Relaxed structures from a DFT study of an ordered monolayer of the sulfonic acid C10H5F17O3S (R-SO3H → RSO3* + H*, R = 1H,1H,2H,2H-perfluorodecyl, H* on a surface anion) on bare Cu2O(111)

They can include metastable forms, forms that only their symmetry keeps from distorting, and reference structures, such as a clean host or a free molecule. Many lattices were held, and may come from another functional. Learned potentials proposed many of the starting structures, and made any amorphous part.

A slab (10 C, 16 Cu, 17 F, 5 H, 11 O and 1 S atoms), relaxed in rev-vdW-DF2 with the first 12 atoms held:
60
Lattice="2.9912 -5.1809 0 2.9912 5.1809 0 0 0 42" pbc="T T F"
O 3.5 1.739 1
Cu 1.951 -2.578 1.627
Cu 3.378 0.077 1.687
Cu 2.124 2.662 1.716
O 3.496 -1.709 2.111
Cu 0.98 -0.497 2.224
O 2.842 -4.786 3.472
Cu 3.041 -1.505 3.914
Cu 1.334 1.229 4.211
Cu 4.325 1.218 4.158
Cu 2.772 3.872 4.253
O 2.842 2.11 4.836
O 2.771 -1.343 5.786
Cu 1.293 -0.483 6.544
Cu 4.258 -0.493 6.549
Cu 2.78 -3.048 6.566
Cu 2.816 2.088 6.669
O 2.776 -4.798 7.239
O 2.776 2.121 8.503
Cu 1.312 -2.167 9.006
Cu 4.231 -2.138 8.955
Cu 2.752 -4.755 9.094
Cu 2.764 0.407 9.203
O 2.774 -1.351 9.848
H 2.814 -1.622 10.823
O 5.673 0.405 10.963
O 1.943 1.31 11.46
S 3.539 -3.931 11.888
O 2.919 -2.618 12.145
H 4.429 -0.404 13.141
H 1.008 -0.633 13.172
C 0.494 0.314 13.404
C 5.05 0.085 13.909
H 1.1 0.888 14.123
H 4.579 1.039 14.193
F 2.582 3.103 14.752
F 2.908 -1.681 14.989
C 5.113 -0.823 15.124
C 3.743 -1.014 15.852
F 3.026 4.861 16.037
F 3.215 0.227 16.082
F 1.36 2.155 16.957
F 1.603 -2.708 17.092
C 3.806 -1.799 17.21
C 2.423 -2.003 17.928
F 4.622 -1.113 18.062
F 1.879 -0.776 18.164
F 3.042 -4.01 19.061
F 3.284 1.534 19.217
C 2.516 -2.774 19.298
C 4.13 2.228 20.036
F 3.352 -2.085 20.128
F 3.598 3.459 20.283
F 4.712 0.211 21.183
F 1.957 0.632 21.399
C 4.22 1.463 21.401
F 2.07 -3.048 22.242
C 2.856 1.301 22.154
F 2.34 2.502 22.493
F 3.081 0.592 23.283

A slab (10 C, 16 Cu, 17 F, 5 H, 11 O and 1 S atoms), relaxed in rev-vdW-DF2 with the first 12 atoms held:
60
Lattice="2.9912 -5.1809 0 2.9912 5.1809 0 0 0 42" pbc="T T F"
O 3.5 1.739 1
Cu 1.951 -2.578 1.627
Cu 3.378 0.077 1.687
Cu 2.124 2.662 1.716
O 3.496 -1.709 2.111
Cu 0.98 -0.497 2.224
O 2.842 -4.786 3.472
Cu 3.041 -1.505 3.914
Cu 1.334 1.229 4.211
Cu 4.325 1.218 4.158
Cu 2.772 3.872 4.253
O 2.842 2.11 4.836
O 2.762 -1.354 5.793
Cu 2.769 -3.06 6.582
Cu 1.286 -0.487 6.569
Cu 4.243 -0.497 6.583
Cu 2.797 2.114 6.661
O 5.756 0.379 7.286
O 2.739 2.117 8.486
Cu 4.192 -2.19 8.98
Cu 2.694 0.33 8.982
Cu 2.874 -4.845 9.151
Cu 4.222 2.991 9.172
O 2.763 -1.348 9.854
H 2.986 -1.218 10.824
O 2.911 -4.783 11.058
O 3.707 1.525 11.156
S 4.611 0.579 11.822
O 3.976 -0.707 12.156
H 2.666 -2.911 13.072
C 5.106 1.36 13.359
H 3.088 2.15 13.481
H 2.786 -4.513 13.889
C 3.828 1.67 14.143
H 3.388 0.741 14.536
F 1.563 -1.347 14.844
F 4.899 -1.626 15.25
C 4.077 2.614 15.301
C 2.758 2.884 16.101
F 2.04 -3.073 16.155
F 2.199 1.67 16.391
F 0.461 -0.275 17.137
F 3.694 -0.523 17.345
C 2.888 3.699 17.432
C 4.514 -1.235 18.176
F 3.716 3.015 18.273
F 3.942 -2.444 18.435
F 5.193 0.77 19.279
C 4.641 -0.45 19.534
F 2.442 0.48 19.456
C 3.272 -0.231 20.277
F 2.478 4.032 20.365
F 2.707 -1.447 20.53
F 3.898 1.778 21.411
C 3.38 0.538 21.637
F 1.121 1.385 21.619
C 2.019 0.73 22.389
F 4.209 -0.143 22.482
F 1.496 -0.459 22.758
F 2.251 1.467 23.499

A slab (10 C, 16 Cu, 17 F, 5 H, 11 O and 1 S atoms), relaxed in rev-vdW-DF2 with the first 12 atoms held:
60
Lattice="2.9912 -5.1809 0 2.9912 5.1809 0 0 0 42" pbc="T T F"
O 3.5 1.739 1
Cu 1.951 -2.578 1.627
Cu 3.378 0.077 1.687
Cu 2.124 2.662 1.716
O 3.496 -1.709 2.111
Cu 0.98 -0.497 2.224
O 2.842 -4.786 3.472
Cu 3.041 -1.505 3.914
Cu 1.334 1.229 4.211
Cu 4.325 1.218 4.158
Cu 2.772 3.872 4.253
O 2.842 2.11 4.836
O 2.774 -1.356 5.788
Cu 1.294 -0.493 6.549
Cu 4.258 -0.499 6.549
Cu 2.785 -3.06 6.567
Cu 2.806 2.102 6.67
O 2.775 -4.804 7.245
O 2.784 2.083 8.505
Cu 1.328 -2.228 9.029
Cu 2.814 0.292 8.956
Cu 5.808 0.261 9.098
Cu 4.27 -2.261 9.194
O 2.763 -1.357 9.861
H 2.601 -1.179 10.84
O 5.796 0.082 10.966
O 1.507 1.828 11.427
S 0.897 0.586 11.902
O 1.861 -0.48 12.223
H 4.918 1.2 13.038
C 2.942 -4.222 13.391
H 3.602 -2.157 13.513
H 5.906 0.032 13.983
C 3.557 -3.05 14.156
H 1.586 1.897 14.501
F 4.386 2.696 15.002
F 2.961 -0.371 15.348
C 2.709 -2.727 15.371
C 3.216 -1.461 16.144
F 2.686 -3.807 16.23
F 4.574 -1.568 16.292
F 1.226 -1.22 17.435
F 2.755 1.146 17.517
C 2.588 -1.242 17.561
F 2.954 -2.305 18.332
C 3.028 0.066 18.307
F 4.375 0.002 18.526
F 1.022 0.68 19.456
C 2.306 0.277 19.692
F 3.305 2.437 19.853
F 2.28 -0.899 20.375
C 3 1.341 20.606
F 4.158 0.807 21.098
F 4.276 -2.374 21.384
C 2.105 1.809 21.813
F 1.335 0.774 22.261
F 3.852 3.233 22.628
C 2.919 2.344 23.036
F 3.527 1.334 23.692
F 2.071 2.964 23.889

A slab (16 Cu and 8 O atoms), relaxed in rev-vdW-DF2 with the first 12 atoms held:
24
Lattice="2.9912 -5.1809 0 2.9912 5.1809 0 0 0 42" pbc="T T F"
O 3.5 1.739 1
Cu 1.951 -2.578 1.627
Cu 3.378 0.077 1.687
Cu 2.124 2.662 1.716
O 3.496 -1.709 2.111
Cu 0.98 -0.497 2.224
O 2.842 -4.786 3.472
Cu 3.041 -1.505 3.914
Cu 1.334 1.229 4.211
Cu 4.325 1.218 4.158
Cu 2.772 3.872 4.253
O 2.842 2.11 4.836
O 2.702 -1.301 5.75
Cu 2.702 -3.032 6.445
Cu 4.252 -0.451 6.375
Cu 1.218 -0.441 6.488
Cu 2.567 2.216 6.689
O 5.713 0.436 7.181
O 2.137 2.426 8.516
Cu 4.492 0.799 8.6
Cu 3.621 -1.767 9.01
Cu 3.737 3.222 9.032
Cu 2.148 0.659 9.091
O 2.131 -1.028 9.759

A slab (20 C, 48 Cu, 34 F, 10 H, 30 O and 2 S atoms), relaxed in rev-vdW-DF2 with the first 36 atoms held:
144
Lattice="-2.9912 15.5427 0 -5.9824 0 0 0 0 42" pbc="T T F"
O -2.482 1.739 1
O -5.474 6.92 1
O -2.482 12.101 1
Cu -1.04 2.603 1.627
Cu -4.031 7.784 1.627
Cu -7.022 12.965 1.627
Cu -2.604 0.077 1.687
Cu -3.858 2.662 1.716
Cu -5.595 5.258 1.687
Cu -6.849 7.843 1.716
Cu -2.604 10.439 1.687
Cu -3.858 13.024 1.716
O -5.477 3.472 2.111
O -2.486 8.653 2.111
O -5.477 13.834 2.111
Cu -2.011 4.684 2.224
Cu -5.002 9.865 2.224
Cu -7.993 15.046 2.224
O -0.15 0.395 3.472
O -3.141 5.576 3.472
O -6.132 10.757 3.472
Cu -5.933 3.676 3.914
Cu -2.941 8.857 3.914
Cu -5.933 14.038 3.914
Cu -4.649 1.229 4.211
Cu -1.657 1.218 4.158
Cu -4.649 6.399 4.158
Cu -1.658 6.41 4.211
Cu -7.64 11.579 4.158
Cu -4.649 11.591 4.211
Cu -3.211 3.872 4.253
Cu -6.202 9.053 4.253
Cu -3.211 14.234 4.253
O -3.14 2.11 4.836
O -6.132 7.291 4.836
O -3.14 12.472 4.836
O -6.155 3.839 5.783
O -3.217 9.042 5.78
O -6.254 14.199 5.769
Cu -6.21 2.081 6.42
Cu -4.664 4.71 6.526
Cu -1.645 4.73 6.517
Cu -7.715 9.887 6.549
Cu -4.698 9.892 6.54
Cu -4.777 15.05 6.524
Cu -7.74 15.058 6.497
Cu -3.182 7.336 6.554
Cu -6.213 12.502 6.564
Cu -3.07 2.222 6.695
Cu -6.148 7.284 6.668
Cu -3.19 12.47 6.677
O -0.277 0.353 7.191
O -3.154 5.586 7.219
O -6.206 10.756 7.241
O -6.158 7.315 8.497
O -3.224 12.574 8.52
O -2.946 2.37 8.557
Cu -5.733 1.192 8.811
Cu -7.676 13.542 8.881
Cu -4.805 13.464 8.876
Cu -4.634 8.244 9.004
Cu -1.701 8.219 8.986
Cu -3.176 0.631 9.124
Cu -6.07 5.557 9.114
Cu -3.129 5.718 9.074
Cu -6.074 10.821 9.087
Cu -1.368 3.123 9.196
Cu -4.479 3.198 9.222
Cu -3.15 10.843 9.163
O -6.218 14.401 9.717
O -3.146 9.09 9.815
O -5.942 3.952 9.985
H -6.249 14.08 10.687
H -3.133 8.902 10.804
O -3.08 5.727 10.945
O -5.846 10.878 10.94
O -5.228 6.906 11.342
O -8.147 11.478 11.613
F -5.184 0.43 11.75
S -3.883 6.635 11.853
S -6.728 11.685 11.878
O -6.3 13.093 11.95
F -3.75 2.832 12.168
H -5.637 4.631 12.236
O -3.13 7.851 12.2
F -0.68 2.391 12.476
F -3.2 13.973 12.841
H -6.35 8.886 12.857
C -5.248 0.599 13.112
C -5.088 4.543 13.189
C -4.534 3.141 13.269
C -4.021 5.638 13.335
C -5.678 2.082 13.377
H -1.931 9.507 13.433
H -3.013 5.243 13.524
C -6.316 10.984 13.469
H -5.22 11.053 13.549
F -1.517 0.021 13.638
F -4.008 0.366 13.621
C -6.825 9.551 13.596
C -3.243 15.05 13.67
H -5.826 4.64 13.997
H -4.269 6.343 14.137
F -6.864 6.829 14.146
H -6.78 11.651 14.208
F -3.723 2.986 14.379
F -6.215 2.194 14.635
F -4.855 13.17 14.917
C -6.533 9.02 14.984
F -7.912 13.599 15.034
C -2.917 14.544 15.126
C -7.148 7.611 15.239
F -5.164 8.926 15.194
F -2.525 7.747 15.334
F -1.81 4.912 15.714
C -4.163 13.91 15.835
F -5.448 0.023 15.898
F -7.03 9.867 15.952
F -5.353 6.446 16.296
F -4.967 14.916 16.286
C -6.645 6.854 16.515
F -3.322 11.795 16.536
C -1.515 5.582 16.872
C -3.805 12.97 17.033
F -5.793 3.93 17.127
F -6.074 12.217 17.223
F -2.603 3.061 17.503
F -2.68 5.981 17.456
F -6.662 7.703 17.578
C -6.765 4.582 17.834
F -2.842 13.56 17.801
F -0.565 1.48 18.044
C -5.017 12.625 17.962
C -1.744 3.51 18.465
F -5.384 13.693 18.701
F -6.18 5.293 18.84
F -4.656 11.626 18.796
C -0.988 2.277 19.065
F -3.009 1.039 19.436
F -2.469 4.107 19.456
F -5.881 2.714 19.768
C -1.844 1.392 20.028
F -1.144 0.273 20.319
F -2.114 2.04 21.18

A slab (20 C, 48 Cu, 34 F, 10 H, 30 O and 2 S atoms), relaxed in rev-vdW-DF2 with the first 36 atoms held:
144
Lattice="-2.9912 15.5427 0 -5.9824 0 0 0 0 42" pbc="T T F"
O -2.482 1.739 1
O -5.474 6.92 1
O -2.482 12.101 1
Cu -1.04 2.603 1.627
Cu -4.031 7.784 1.627
Cu -7.022 12.965 1.627
Cu -2.604 0.077 1.687
Cu -3.858 2.662 1.716
Cu -5.595 5.258 1.687
Cu -6.849 7.843 1.716
Cu -2.604 10.439 1.687
Cu -3.858 13.024 1.716
O -5.477 3.472 2.111
O -2.486 8.653 2.111
O -5.477 13.834 2.111
Cu -2.011 4.684 2.224
Cu -5.002 9.865 2.224
Cu -7.993 15.046 2.224
O -0.15 0.395 3.472
O -3.141 5.576 3.472
O -6.132 10.757 3.472
Cu -5.933 3.676 3.914
Cu -2.941 8.857 3.914
Cu -5.933 14.038 3.914
Cu -4.649 1.229 4.211
Cu -1.657 1.218 4.158
Cu -4.649 6.399 4.158
Cu -1.658 6.41 4.211
Cu -7.64 11.579 4.158
Cu -4.649 11.591 4.211
Cu -3.211 3.872 4.253
Cu -6.202 9.053 4.253
Cu -3.211 14.234 4.253
O -3.14 2.11 4.836
O -6.132 7.291 4.836
O -3.14 12.472 4.836
O -6.201 3.887 5.779
O -3.185 8.927 5.797
O -6.244 14.182 5.772
Cu -7.75 15.095 6.414
Cu -6.211 2.171 6.511
Cu -7.686 9.812 6.534
Cu -4.645 9.835 6.519
Cu -6.187 12.463 6.505
Cu -4.746 15.052 6.476
Cu -4.703 4.676 6.591
Cu -1.708 4.685 6.583
Cu -3.189 7.236 6.615
Cu -3.182 2.005 6.682
Cu -6.145 7.233 6.671
Cu -3.105 12.465 6.675
O -0.279 0.432 7.149
O -6.164 10.712 7.163
O -3.203 5.505 7.358
O -3.222 1.877 8.535
O -6.175 7.175 8.508
O -3.04 12.441 8.512
Cu -6.232 5.378 8.947
Cu -8.697 15.343 8.864
Cu -4.779 2.753 8.973
Cu -1.734 8.069 8.971
Cu -6.048 10.584 9.002
Cu -3.158 10.646 8.966
Cu -1.756 2.825 9.104
Cu -4.54 13.363 9.095
Cu -3.195 0.127 9.166
Cu -3.23 5.495 9.223
Cu -4.679 8.045 9.17
Cu -7.486 13.254 9.223
O -6.219 3.67 9.759
O -3.167 8.951 9.816
O -5.998 14.044 9.945
H -5.988 3.814 10.747
H -2.926 9.064 10.784
O -5.928 10.505 10.866
O -3.229 5.475 11.112
O -8.009 11.81 11.211
O -5.368 6.659 11.47
S -7.131 10.768 11.753
S -4.51 5.567 11.925
O -5.182 4.259 12.032
O -1.854 9.524 12.084
H -5.951 13.25 12.1
H -4.5 12.307 12.522
F -4.735 15.349 12.783
C -5.492 12.625 12.885
H -4.08 8.055 13.177
C -6.37 11.414 13.225
H -2.407 7.454 13.283
C -3.95 5.929 13.587
C -3.417 7.356 13.711
H -5.805 10.596 13.693
H -3.206 5.162 13.847
F -3.108 14.251 13.812
H -7.211 11.689 13.876
C -4.393 14.704 13.944
F -5.824 1.563 14.058
C -5.324 13.469 14.126
H -4.85 5.775 14.203
F -3.483 10.047 14.518
F -6.549 13.952 14.548
F -2.559 1.015 14.903
C -1.485 0.198 15.125
F -7.478 9.213 15.103
C -3.379 7.773 15.17
F -4.817 12.701 15.158
C -0.215 1.097 15.287
C -2.835 9.215 15.399
F -1.14 3.289 15.557
F -4.304 3.23 15.709
F -4.653 7.733 15.713
F -5.193 0.331 15.799
F -2.596 6.901 15.898
F -8.195 11.88 15.951
C -0.451 2.326 16.244
F -4.667 15.067 16.295
F -5.65 5.296 16.681
C -5.114 2.973 16.783
C -3.021 9.811 16.839
F -4.338 10.119 17.014
C -2.168 11.11 17.082
F -1.202 1.919 17.307
F -6.859 10.741 17.313
F -4.484 2.094 17.616
C -5.327 4.312 17.568
F -2.962 4.715 17.599
F -6.98 13.586 17.578
F -2.659 8.876 17.762
F -3.801 12.635 17.928
C -2.649 11.996 18.282
C -4.068 4.779 18.372
F -6.346 4.169 18.462
C -7.562 13.074 18.701
F -8.872 15.07 18.683
F -4.253 6.057 18.768
F -6.119 15.529 19.348
F -2.901 11.187 19.352
F -3.886 4.009 19.466
F -6.601 12.463 19.455
C -8.157 14.267 19.521
C -7.082 15.162 20.224
F -3.01 13.778 20.486
F -4.696 0.734 20.696
F -6.512 14.513 21.26

A slab (20 C, 48 Cu, 34 F, 10 H, 30 O and 2 S atoms), relaxed in rev-vdW-DF2 with the first 36 atoms held:
144
Lattice="-2.9912 15.5427 0 -5.9824 0 0 0 0 42" pbc="T T F"
O -2.482 1.739 1
O -5.474 6.92 1
O -2.482 12.101 1
Cu -1.04 2.603 1.627
Cu -4.031 7.784 1.627
Cu -7.022 12.965 1.627
Cu -2.604 0.077 1.687
Cu -3.858 2.662 1.716
Cu -5.595 5.258 1.687
Cu -6.849 7.843 1.716
Cu -2.604 10.439 1.687
Cu -3.858 13.024 1.716
O -5.477 3.472 2.111
O -2.486 8.653 2.111
O -5.477 13.834 2.111
Cu -2.011 4.684 2.224
Cu -5.002 9.865 2.224
Cu -7.993 15.046 2.224
O -0.15 0.395 3.472
O -3.141 5.576 3.472
O -6.132 10.757 3.472
Cu -5.933 3.676 3.914
Cu -2.941 8.857 3.914
Cu -5.933 14.038 3.914
Cu -4.649 1.229 4.211
Cu -1.657 1.218 4.158
Cu -4.649 6.399 4.158
Cu -1.658 6.41 4.211
Cu -7.64 11.579 4.158
Cu -4.649 11.591 4.211
Cu -3.211 3.872 4.253
Cu -6.202 9.053 4.253
Cu -3.211 14.234 4.253
O -3.14 2.11 4.836
O -6.132 7.291 4.836
O -3.14 12.472 4.836
O -6.19 3.876 5.779
O -3.17 8.994 5.8
O -6.262 14.134 5.775
Cu -7.757 15.071 6.415
Cu -6.223 2.158 6.504
Cu -4.695 4.701 6.547
Cu -4.765 15.021 6.461
Cu -1.695 4.697 6.558
Cu -3.167 7.296 6.591
Cu -7.668 9.832 6.595
Cu -4.633 9.863 6.586
Cu -6.192 12.433 6.565
Cu -3.211 1.962 6.678
Cu -6.112 7.268 6.675
Cu -3.152 12.468 6.667
O -0.299 0.413 7.121
O -3.194 5.55 7.283
O -6.156 10.702 7.29
O -3.217 1.835 8.531
O -6.093 7.197 8.517
O -3.129 12.45 8.492
Cu -1.695 2.809 8.915
Cu -6.119 5.385 8.904
Cu -8.744 15.36 8.854
Cu -3.212 10.643 9.008
Cu -4.731 2.717 9.07
Cu -3.132 5.414 9.133
Cu -4.603 8.077 9.145
Cu -1.638 8.065 9.096
Cu -5.998 10.578 9.14
Cu -4.622 13.356 9.113
Cu -3.228 0.095 9.196
Cu -7.57 13.264 9.212
O -6.2 3.67 9.701
O -3.112 8.93 9.891
O -6.08 14.011 9.99
H -6.399 3.812 10.694
H -2.991 9.039 10.869
O -8.2 11.659 10.896
O -3.149 5.246 11
O -6.001 10.54 11.038
O -7.191 6.698 11.484
S -7.261 10.935 11.777
S -1.941 5.502 11.888
O -1.114 4.291 12.038
H -6.182 12.907 12.315
O -1.903 9.804 12.452
H -4.423 6.906 12.799
C -6.717 12.176 12.944
H -2.762 12.937 12.858
H -2.975 7.903 13.177
F -7.094 14.985 13.199
C -2.687 5.772 13.488
C -3.564 7.025 13.483
C -7.948 12.8 13.609
H -3.251 4.856 13.721
H -6.023 11.707 13.654
F -3.708 15.232 13.668
H -1.84 5.864 14.185
C -7.632 14.169 14.175
F -4.461 9.566 14.272
F -6.205 8.193 14.366
H -2.356 12.16 14.413
F -1.272 2.077 14.711
C -2.921 14.885 14.736
C -4.095 7.279 14.879
F -4.692 1.387 15.005
C -5.029 8.529 14.976
F -6.692 14.079 15.184
F -4.831 6.193 15.32
F -3.623 13.988 15.498
C -5.628 0.604 15.622
F -3.046 7.438 15.764
F -7.407 10.018 15.754
C -0.912 1.494 15.892
F -5.669 11.37 16.026
F -2.72 3.694 16.182
F -1.931 0.694 16.328
F -5.764 3.51 16.446
C -5.308 9.052 16.427
C -6.306 10.261 16.522
F -5.117 0.163 16.808
C -0.699 2.631 16.952
F -4.126 9.473 16.964
F -1.286 5.679 17.099
F -2.385 12.124 17.12
F -5.798 8.021 17.176
C -2.008 3.425 17.317
C -1.714 4.787 18.035
F -4.023 5.44 17.958
C -6.788 10.566 17.989
F -6.495 12.934 18.012
F -6.194 2.098 18.107
F -2.776 2.647 18.135
C -7.46 11.978 18.135
F -7.684 9.604 18.349
F -3.689 13.939 18.683
C -2.943 5.418 18.769
F -5.72 10.51 18.834
F -6.712 4.614 18.966
F -2.635 6.686 19.121
C -8.203 12.215 19.491
F -3.26 11.341 19.597
C -2.816 13.652 19.675
F -7.829 14.59 19.694
F -3.246 4.722 19.886
F -7.327 11.996 20.515
F -3.476 13.688 20.855

A slab (48 Cu and 24 O atoms), relaxed in rev-vdW-DF2 with the first 36 atoms held:
72
Lattice="-2.9912 15.5427 0 -5.9824 0 0 0 0 42" pbc="T T F"
O -2.482 1.739 1
O -5.474 6.92 1
O -2.482 12.101 1
Cu -1.04 2.603 1.627
Cu -4.031 7.784 1.627
Cu -7.022 12.965 1.627
Cu -2.604 0.077 1.687
Cu -3.858 2.662 1.716
Cu -5.595 5.258 1.687
Cu -6.849 7.843 1.716
Cu -2.604 10.439 1.687
Cu -3.858 13.024 1.716
O -5.477 3.472 2.111
O -2.486 8.653 2.111
O -5.477 13.834 2.111
Cu -2.011 4.684 2.224
Cu -5.002 9.865 2.224
Cu -7.993 15.046 2.224
O -0.15 0.395 3.472
O -3.141 5.576 3.472
O -6.132 10.757 3.472
Cu -5.933 3.676 3.914
Cu -2.941 8.857 3.914
Cu -5.933 14.038 3.914
Cu -4.649 1.229 4.211
Cu -1.657 1.218 4.158
Cu -4.649 6.399 4.158
Cu -1.658 6.41 4.211
Cu -7.64 11.579 4.158
Cu -4.649 11.591 4.211
Cu -3.211 3.872 4.253
Cu -6.202 9.053 4.253
Cu -3.211 14.234 4.253
O -3.14 2.11 4.836
O -6.132 7.291 4.836
O -3.14 12.472 4.836
O -3.324 9.035 5.749
O -6.1 3.85 5.775
O -6.21 14.215 5.765
Cu -6.177 2.089 6.402
Cu -3.182 7.281 6.385
Cu -6.259 12.454 6.393
Cu -4.582 4.702 6.459
Cu -1.571 4.75 6.503
Cu -7.837 9.906 6.496
Cu -4.823 9.892 6.459
Cu -7.709 15.084 6.455
Cu -4.725 15.072 6.506
Cu -2.985 2.233 6.695
Cu -6.317 7.401 6.696
Cu -3.092 12.608 6.698
O -0.231 0.377 7.191
O -3.089 5.568 7.169
O -6.325 10.739 7.173
O -2.71 2.435 8.546
O -6.556 7.566 8.556
O -2.959 12.787 8.562
Cu -5.355 1.223 8.671
Cu -3.736 6.439 8.74
Cu -5.758 11.617 8.767
Cu -1.08 3.216 9.02
Cu -2.168 8.413 9.026
Cu -3.317 11.021 9.039
Cu -2.925 0.661 9.061
Cu -4.243 3.341 9.094
Cu -6.11 5.823 9.052
Cu -5.018 8.492 9.081
Cu -7.358 13.63 9.074
Cu -4.51 13.664 9.113
O -3.56 9.36 9.738
O -5.704 4.194 9.756
O -5.952 14.54 9.793

A slab (10 C, 32 Cu, 17 F, 5 H, 19 O and 1 S atoms), relaxed in rev-vdW-DF2 with the first 24 atoms held:
84
Lattice="0 10.3618 0 -5.9824 0 0 0 0 42" pbc="T T F"
O -2.482 1.739 1
O -5.474 6.92 1
Cu -1.04 2.603 1.627
Cu -4.031 7.784 1.627
Cu -2.604 0.077 1.687
Cu -3.858 2.662 1.716
Cu -5.595 5.258 1.687
Cu -0.867 7.843 1.716
O -5.477 3.472 2.111
O -2.486 8.653 2.111
Cu -2.011 4.684 2.224
Cu -5.002 9.865 2.224
O -0.15 0.395 3.472
O -3.141 5.576 3.472
Cu -5.933 3.676 3.914
Cu -2.941 8.857 3.914
Cu -4.649 1.229 4.211
Cu -1.657 1.218 4.158
Cu -4.649 6.399 4.158
Cu -1.658 6.41 4.211
Cu -3.211 3.872 4.253
Cu -0.219 9.053 4.253
O -3.14 2.11 4.836
O -0.149 7.291 4.836
O -0.261 3.8 5.774
O -3.196 9.019 5.782
Cu -1.762 4.712 6.426
Cu -0.213 2.094 6.539
Cu -4.744 4.664 6.483
Cu -3.214 7.313 6.531
Cu -1.702 9.844 6.543
Cu -4.669 9.871 6.535
Cu -3.131 2.059 6.678
Cu -0.181 7.147 6.684
O -0.196 0.352 7.232
O -3.268 5.577 7.169
O -3.09 1.965 8.52
O -0.2 7.004 8.539
Cu -2.758 4.891 8.873
Cu -3.194 0.167 8.993
Cu -1.747 7.898 9.001
Cu -0.136 0.117 9.063
Cu -4.585 2.912 9.081
Cu -0.225 5.242 9.149
Cu -4.705 7.939 9.122
Cu -1.557 2.8 9.207
O -3.192 8.801 9.805
O -0.071 3.6 9.913
H -2.997 8.903 10.79
O -0.098 10.26 10.921
O -2.128 1.289 11.219
S -1.292 0.232 11.801
H -5.93 2.59 11.958
O -2.041 9.386 12.17
F -4.695 4.702 12.447
H -4.543 1.723 12.664
C -5.569 2.072 12.864
C -0.509 0.908 13.253
F -3.048 6.655 13.586
C -4.586 4.282 13.748
H -5.964 0.086 13.754
H -1.342 1.242 13.886
F -3.312 3.829 13.945
C -5.558 3.091 13.98
F -0.84 3.623 14.144
F -5.911 6.21 14.175
F -4.628 8.596 14.309
C -4.848 5.511 14.68
F -3.264 0.479 14.848
C -3.63 6.493 14.809
F -5.22 2.502 15.184
F -1.805 8.665 15.166
C -4.07 7.899 15.349
F -2.716 5.957 15.669
F -5.163 5.066 15.93
C -2.911 8.762 15.959
C -3.309 10.273 16.092
F -5.014 7.723 16.319
F -4.581 10.358 16.57
F -1.104 0.61 16.689
F -2.734 2.069 16.89
C -2.403 0.767 17.03
F -2.608 8.279 17.198
F -2.569 0.412 18.32

A slab (10 C, 32 Cu, 17 F, 5 H, 19 O and 1 S atoms), relaxed in rev-vdW-DF2 with the first 24 atoms held:
84
Lattice="0 10.3618 0 -5.9824 0 0 0 0 42" pbc="T T F"
O -2.482 1.739 1
O -5.474 6.92 1
Cu -1.04 2.603 1.627
Cu -4.031 7.784 1.627
Cu -2.604 0.077 1.687
Cu -3.858 2.662 1.716
Cu -5.595 5.258 1.687
Cu -0.867 7.843 1.716
O -5.477 3.472 2.111
O -2.486 8.653 2.111
Cu -2.011 4.684 2.224
Cu -5.002 9.865 2.224
O -0.15 0.395 3.472
O -3.141 5.576 3.472
Cu -5.933 3.676 3.914
Cu -2.941 8.857 3.914
Cu -4.649 1.229 4.211
Cu -1.657 1.218 4.158
Cu -4.649 6.399 4.158
Cu -1.658 6.41 4.211
Cu -3.211 3.872 4.253
Cu -0.219 9.053 4.253
O -3.14 2.11 4.836
O -0.149 7.291 4.836
O -0.264 3.798 5.774
O -3.196 9.022 5.782
Cu -1.765 4.714 6.425
Cu -0.214 2.092 6.541
Cu -4.749 4.666 6.482
Cu -3.216 7.318 6.533
Cu -1.703 9.847 6.549
Cu -4.671 9.871 6.539
Cu -3.138 2.06 6.678
Cu -0.181 7.152 6.684
O -0.197 0.352 7.24
O -3.272 5.579 7.167
O -3.105 1.971 8.52
O -0.2 7.015 8.539
Cu -2.762 4.895 8.87
Cu -3.205 0.175 8.994
Cu -1.747 7.908 8.998
Cu -0.135 0.13 9.074
Cu -4.603 2.916 9.079
Cu -0.23 5.251 9.143
Cu -4.706 7.957 9.118
Cu -1.572 2.804 9.209
O -3.19 8.811 9.806
O -0.087 3.61 9.91
H -2.998 8.916 10.79
O -0.103 10.299 10.935
O -2.139 1.324 11.218
S -1.304 0.27 11.807
H -0.012 2.658 11.985
O -2.052 9.424 12.174
F -4.845 4.794 12.446
H -4.585 1.79 12.642
C -5.608 2.13 12.874
C -0.531 0.954 13.263
F -3.127 6.746 13.55
C -4.637 4.353 13.727
H -5.975 0.138 13.763
F -3.341 3.926 13.82
H -1.369 1.276 13.895
C -5.564 3.135 14.002
F -0.849 3.632 14.246
F -5.946 6.269 14.244
F -4.663 8.662 14.419
C -4.865 5.563 14.696
C -3.645 6.543 14.797
F -3.255 0.517 14.948
F -1.797 8.693 15.124
F -5.142 2.543 15.178
C -4.053 7.931 15.403
F -2.69 5.979 15.591
F -5.134 5.096 15.949
C -2.857 8.769 15.978
C -3.237 10.276 16.177
F -4.945 7.727 16.416
F -1.003 0.614 16.651
F -4.48 10.355 16.728
F -2.63 2.043 17.022
C -2.277 0.741 17.086
F -2.491 8.243 17.183
F -2.35 0.335 18.369
